Relaxed structures from a DFT study of S substituting for W at the coincidence interface of tetragonal WSi2(110) with Ta-terminated WC-type TaN(0001)

They can include metastable forms and reference structures, such as a clean host or a free molecule. Learned potentials proposed many of the starting structures, and made any amorphous part.

A slab (N27SSi48Ta36W23), relaxed in r2SCAN with the first 30 atoms held:
135
Lattice="9.0291 0 0 4.4596 7.8509 0 0 0 35.37" pbc="T T F"
N 3.087 0.066 13.647
N 4.555 2.67 13.633
N 7.56 2.696 13.634
N 5.983 5.327 13.565
N 9.033 5.284 13.633
N 0.057 0.073 13.676
N 6.062 0.069 13.683
N 1.55 2.692 13.656
N 3.017 5.288 13.671
Ta 4.52 4.399 15.024
Ta 7.423 4.5 14.988
Ta 6.052 7.072 15.049
Ta 6.108 1.781 15.085
Ta 9.1 1.89 15.107
Ta 10.508 4.349 15.133
Ta 9.045 6.99 15.101
Ta 3.102 1.817 15.178
Ta 12.052 7.009 15.187
Si 5.632 5.585 17.247
Si 7.836 1.638 17.416
Si 10.167 2.918 17.395
Si 5.564 3.06 17.352
Si 10.132 5.704 17.4
Si 7.736 6.951 17.38
W 1.064 0.369 17.514
W 5.571 0.404 17.495
W 7.966 4.25 17.503
W 3.317 4.338 17.486
Si 3.318 1.665 17.698
Si 12.384 6.914 17.69
S 1.555 2.697 4.79
Ta 3.097 1.785 6.482
Ta 6.061 1.806 6.518
Ta 9.022 1.787 6.483
Ta 4.564 4.449 6.511
Ta 7.512 4.45 6.51
Ta 10.553 4.489 6.483
Ta 6.021 7.012 6.513
Ta 9.039 7.053 6.519
Ta 12.035 7.054 6.522
N 1.536 2.686 7.93
N 0.043 0.064 7.977
N 3.065 0.063 7.975
N 6.07 0.068 7.984
N 4.553 2.683 7.974
N 7.549 2.683 7.973
N 3.022 5.312 7.977
N 6.031 5.304 7.968
N 9.04 5.311 7.974
Ta 3.046 1.813 9.354
Ta 6.056 1.81 9.367
Ta 9.067 1.813 9.354
Ta 4.526 4.428 9.353
Ta 7.546 4.428 9.351
Ta 10.552 4.43 9.354
Ta 9.031 7.048 9.369
Ta 12.036 7.048 9.376
Ta 6.018 7.053 9.356
N 0.043 0.071 10.807
N 3.06 0.076 10.802
N 6.072 0.065 10.814
N 1.539 2.682 10.803
N 4.539 2.679 10.798
N 7.559 2.681 10.796
N 3.015 5.306 10.805
N 6.028 5.305 10.781
N 9.046 5.301 10.797
Ta 3.053 1.81 12.242
Ta 6.063 1.812 12.229
Ta 9.067 1.811 12.238
Ta 4.524 4.433 12.205
Ta 7.535 4.431 12.198
Ta 10.55 4.431 12.239
Ta 9.032 7.042 12.234
Ta 6.014 7.054 12.213
Ta 12.038 7.048 12.257
Si 6.732 1.041 19.736
W 4.485 2.36 19.749
Si 2.208 3.66 19.735
Si 6.738 3.658 19.702
Si 4.466 4.962 19.726
Si 8.976 4.957 19.727
W 6.712 6.263 19.731
Si 8.948 7.578 19.741
Si 2.203 1.022 19.799
W 8.994 2.334 19.754
W 11.208 6.269 19.761
Si 4.457 7.582 19.8
W 1.109 0.37 22.025
W 5.616 0.383 22.017
Si 3.364 1.699 22.023
Si 7.874 1.7 22.017
Si 5.6 2.997 22.025
Si 10.101 2.995 22.019
W 3.335 4.308 22.013
W 7.845 4.314 22.005
Si 5.594 5.614 22.017
Si 10.099 5.616 22.032
Si 7.821 6.912 22.012
Si 12.331 6.918 22.029
Si 2.221 1.039 24.291
Si 6.748 1.038 24.314
W 4.477 2.344 24.279
W 8.991 2.342 24.258
Si 2.205 3.649 24.314
Si 6.735 3.648 24.285
Si 8.969 4.949 24.287
Si 4.447 4.954 24.287
W 6.706 6.268 24.299
W 11.219 6.267 24.281
Si 4.44 7.585 24.293
Si 8.964 7.583 24.288
W 1.098 0.391 26.533
W 5.64 0.392 26.548
W 3.313 4.293 26.549
W 7.854 4.295 26.533
Si 3.363 1.693 26.563
Si 7.912 1.715 26.646
Si 5.592 2.994 26.562
Si 10.07 2.971 26.647
Si 5.585 5.616 26.582
Si 10.103 5.62 26.562
Si 7.827 6.921 26.582
Si 12.336 6.915 26.564
W 4.478 2.343 28.702
W 6.705 6.27 28.704
W 11.219 6.266 28.702
Si 2.229 0.988 28.794
Si 6.71 1.013 28.848
Si 2.244 3.669 28.848
Si 6.725 3.701 28.794
Si 8.929 4.984 28.794
Si 4.48 7.553 28.794
Si 4.412 4.933 28.887
Si 9.001 7.603 28.887

A slab (N27SSi48Ta36W23), relaxed in r2SCAN with the first 30 atoms held:
135
Lattice="9.0291 0 0 4.4596 7.8509 0 0 0 35.37" pbc="T T F"
N 3.087 0.066 13.647
N 4.555 2.67 13.633
N 7.56 2.696 13.634
N 5.983 5.327 13.565
N 9.033 5.284 13.633
N 0.057 0.073 13.676
N 6.062 0.069 13.683
N 1.55 2.692 13.656
N 3.017 5.288 13.671
Ta 4.52 4.399 15.024
Ta 7.423 4.5 14.988
Ta 6.052 7.072 15.049
Ta 6.108 1.781 15.085
Ta 9.1 1.89 15.107
Ta 10.508 4.349 15.133
Ta 9.045 6.99 15.101
Ta 3.102 1.817 15.178
Ta 12.052 7.009 15.187
Si 5.632 5.585 17.247
Si 7.836 1.638 17.416
Si 10.167 2.918 17.395
Si 5.564 3.06 17.352
Si 10.132 5.704 17.4
Si 7.736 6.951 17.38
W 1.064 0.369 17.514
W 5.571 0.404 17.495
W 7.966 4.25 17.503
W 3.317 4.338 17.486
Si 3.318 1.665 17.698
Si 12.384 6.914 17.69
Ta 3.048 1.815 6.507
Ta 6.058 1.813 6.505
Ta 9.068 1.814 6.508
Ta 4.533 4.432 6.502
Ta 7.545 4.431 6.5
Ta 10.555 4.432 6.508
Ta 9.032 7.049 6.506
Ta 12.04 7.049 6.509
Ta 6.021 7.05 6.503
N 0.047 0.07 7.974
N 3.06 0.07 7.971
N 6.07 0.068 7.974
N 1.536 2.686 7.975
N 4.545 2.684 7.97
N 7.556 2.684 7.97
N 3.02 5.305 7.973
N 6.031 5.304 7.964
N 9.044 5.304 7.97
Ta 7.543 4.43 9.348
Ta 3.046 1.812 9.363
Ta 6.056 1.812 9.359
Ta 9.066 1.813 9.363
Ta 4.53 4.43 9.351
Ta 10.552 4.43 9.363
Ta 6.019 7.049 9.354
Ta 9.03 7.048 9.361
Ta 12.037 7.048 9.367
N 0.042 0.069 10.807
N 3.061 0.074 10.802
N 6.072 0.066 10.808
N 1.539 2.682 10.812
N 4.541 2.679 10.798
N 7.556 2.681 10.795
N 3.016 5.309 10.805
N 6.028 5.305 10.781
N 9.045 5.303 10.796
Ta 3.053 1.81 12.245
Ta 6.063 1.812 12.227
Ta 9.066 1.811 12.24
Ta 4.524 4.433 12.204
Ta 7.535 4.431 12.198
Ta 10.55 4.431 12.241
Ta 9.032 7.042 12.232
Ta 6.014 7.054 12.212
Ta 12.038 7.048 12.255
Si 6.732 1.042 19.736
W 4.484 2.36 19.749
Si 2.208 3.661 19.735
Si 6.738 3.659 19.701
Si 4.466 4.963 19.725
Si 8.975 4.958 19.727
W 6.712 6.263 19.731
Si 8.947 7.579 19.741
Si 2.203 1.022 19.797
W 8.993 2.336 19.754
W 11.207 6.271 19.761
Si 4.457 7.583 19.799
W 1.109 0.37 22.021
W 5.616 0.386 22.018
Si 3.361 1.7 22.023
Si 7.875 1.701 22.019
Si 5.599 2.999 22.021
Si 10.101 2.995 22.021
W 3.334 4.31 22.015
W 7.844 4.315 22.008
Si 5.594 5.617 22.017
Si 10.098 5.618 22.027
Si 7.82 6.914 22.012
Si 12.332 6.921 22.028
Si 2.214 1.036 24.294
Si 6.747 1.045 24.313
W 4.47 2.346 24.277
W 8.997 2.334 24.262
Si 6.735 3.648 24.28
Si 2.201 3.654 24.314
Si 4.448 4.957 24.287
Si 8.971 4.95 24.281
W 6.702 6.276 24.299
W 11.222 6.275 24.28
Si 4.446 7.591 24.296
Si 8.962 7.585 24.288
W 5.629 0.402 26.545
Si 3.365 1.707 26.533
W 3.311 4.309 26.545
W 7.859 4.288 26.497
Si 12.324 6.921 26.534
W 1.097 0.394 26.604
Si 5.59 3.002 26.552
Si 5.596 5.6 26.59
Si 10.098 5.627 26.552
Si 7.836 6.904 26.59
Si 7.905 1.721 26.672
Si 10.069 2.981 26.672
W 4.442 2.361 28.688
W 6.742 6.208 28.72
W 11.223 6.308 28.689
Si 2.304 1.027 28.785
Si 6.73 3.659 28.759
Si 8.964 4.959 28.759
Si 4.411 7.508 28.786
Si 6.664 1.053 28.858
Si 2.234 3.729 28.858
Si 4.422 4.929 28.876
Si 9 7.594 28.876
S 1.309 0.029 30.48
